Relaxed surfaces of TlRh2As2 (Amm2)

Miller indices refer to the conventional cell with roughly a = 4.0 Å, b = 4.0 Å, c = 14.5 Å. A slab's termination, or an adsorbate's site, needn't be the most stable one. Unless it was free, the lattice is the bulk crystal's, which may come from another functional.

A (001) slab (4 As, 4 Rh and 2 Tl atoms), relaxed in r2SCAN with the first 4 atoms held:
10
Lattice="3.9755 0 0 0 4.0002 0 0 0 25.9868" pbc="T T F"
Tl 0 0 11.643
As 0 2 14.344
Rh 0 0 15.708
Rh 1.988 2 15.707
As 0 0 7.205
Rh 1.988 0 8.575
Rh 0 2 8.57
As 1.988 2 9.961
As 1.988 0 17.124
Tl 0 2 18.561

A (102) slab (10 As, 10 Rh and 5 Tl atoms), relaxed in r2SCAN with the first 12 atoms held:
25
Lattice="4.0002 0 0 2.0001 8.1755 0 0 0 31.53" pbc="T T F"
As 2 3.112 11.748
Rh 4 4.304 12.411
Tl 2 6.995 13.909
Rh 2 3.337 14.148
As 4 4.561 14.829
As 2 1.179 15.222
Rh 4 2.371 15.885
Tl 2 5.062 17.382
Rh 2 1.403 17.621
As 4 2.628 18.303
As 4 7.421 18.696
Rh 4 0.438 19.359
Rh 2 7.097 7.301
As 2 0.056 7.645
As 2 4.954 8.303
Tl 4 2.036 9.036
Rh 4 6.17 8.957
Rh 2 5.281 10.711
As 4 6.51 11.314
Tl 2 3.231 21.061
Rh 4 7.604 21.068
As 4 0.588 21.797
As 4 5.436 22.215
Rh 2 6.581 22.706
Tl 4 6.893 24.889

A (011) slab (8 As, 8 Rh and 4 Tl atoms), relaxed in r2SCAN with the first 7 atoms held:
20
Lattice="3.9755 0 0 0 7.4185 0 0 0 28.7122" pbc="T T F"
As 0 3.476 12.61
Rh 1.988 2.163 12.978
Tl 0 6.616 13.808
Rh 0 2.701 14.904
As 1.988 1.353 15.281
As 0 4.554 16.462
Rh 1.988 3.242 16.83
Rh 0 0.443 7.328
As 1.988 6.653 7.493
As 0 2.352 8.721
Rh 1.988 1.054 9.147
Tl 0 5.435 9.634
Rh 0 1.622 11.06
As 1.988 0.287 11.416
Tl 0 0.142 17.976
Rh 0 3.815 18.737
As 1.988 2.502 19.17
As 0 5.646 20.406
Rh 1.988 4.39 20.591
Tl 0 3.547 22.637

A (113) slab (24 As, 24 Rh and 12 Tl atoms), relaxed in r2SCAN with the first 28 atoms held:
60
Lattice="8.4166 0 0 -1.8544 11.1258 0 0 0 28.9583" pbc="T T F"
Rh 1.815 0.25 11.534
Rh 1.353 3.031 11.535
Rh 0.888 5.812 11.534
Rh 0.426 8.594 11.535
Tl 4.441 4.984 11.89
Tl 3.514 10.547 11.89
As 8.136 1.321 12.053
As 7.209 6.884 12.053
As 1.602 4.493 13.461
As 0.675 10.056 13.461
Rh -0.063 2.778 13.96
Rh -0.525 5.559 13.961
Rh -0.99 8.34 13.96
Rh -1.452 11.122 13.961
Tl 3.491 1.949 14.316
Tl 2.563 7.512 14.316
As 6.258 3.849 14.479
As 5.331 9.412 14.479
As 0.651 1.458 15.887
As -0.276 7.021 15.887
Rh 6.941 2.524 16.387
Rh 6.476 5.306 16.387
Rh 6.014 8.087 16.387
Rh 5.549 10.869 16.387
Tl 1.613 4.477 16.743
Tl 0.686 10.04 16.743
As 5.308 0.814 16.906
As 4.381 6.377 16.906
As 2.742 1.833 7.322
As 4.38 4.984 8.506
As 3.484 10.517 8.501
Rh 3.32 0.508 9.097
Rh 2.832 3.277 9.094
Tl 5.288 7.93 9.068
Rh 2.462 6.051 9.275
Rh 2.015 8.894 9.286
Tl 6.291 2.408 9.4
As 0.745 4.417 9.587
As -0.143 9.884 9.586
As 3.47 1.961 11.044
As 2.597 7.525 11.107
As 7.142 3.984 18.333
As 6.196 9.524 18.331
Rh 4.072 10.537 18.73
Rh 5.573 2.219 18.817
Rh 5.024 5.01 18.792
Rh 4.582 7.791 18.799
As 2.364 8.762 19.046
As 3.365 3.195 19.144
As 6.041 0.72 20.741
As 4.961 6.432 20.79
Rh 2.771 7.292 20.836
Rh 3.884 1.742 20.961
Rh 2.472 10.163 20.963
Rh 3.5 4.528 21.074
Tl 0.885 5.387 21.162
As 2.348 0.089 21.438
Tl 6.262 3.759 21.867
Tl 2.563 2.925 23.175
Tl 2.39 8.529 23.21

A (015) slab (12 As, 12 Rh and 6 Tl atoms), relaxed in r2SCAN with the first 10 atoms held:
30
Lattice="3.9755 0 0 0 12.2899 0 0 0 27.3686" pbc="T T F"
Rh 0 2.361 11.85
As 0 4.781 11.903
As 1.988 1.547 12.989
Rh 1.988 3.989 13.012
Tl 0 11.233 13.193
Rh 0 5.616 14.176
As 0 8.036 14.228
As 1.988 4.802 15.315
Rh 1.988 7.244 15.337
Tl 0 2.198 15.518
As 0 10.477 7.337
Rh 0 8.115 7.427
As 1.988 7.206 8.269
Tl 0 4.87 8.543
Rh 1.988 9.711 8.491
As 0 1.535 9.56
Rh 0 11.41 9.575
Rh 1.988 0.773 10.684
Tl 0 7.917 10.731
As 1.988 10.624 10.704
Rh 0 8.863 16.507
As 0 11.281 16.48
As 1.988 8.068 17.636
Rh 1.988 10.519 17.638
Tl 0 5.429 17.858
As 0 2.417 18.63
Rh 0 12.239 18.656
Rh 1.988 1.648 19.574
As 1.988 11.602 19.875
Tl 0 9.108 20.019
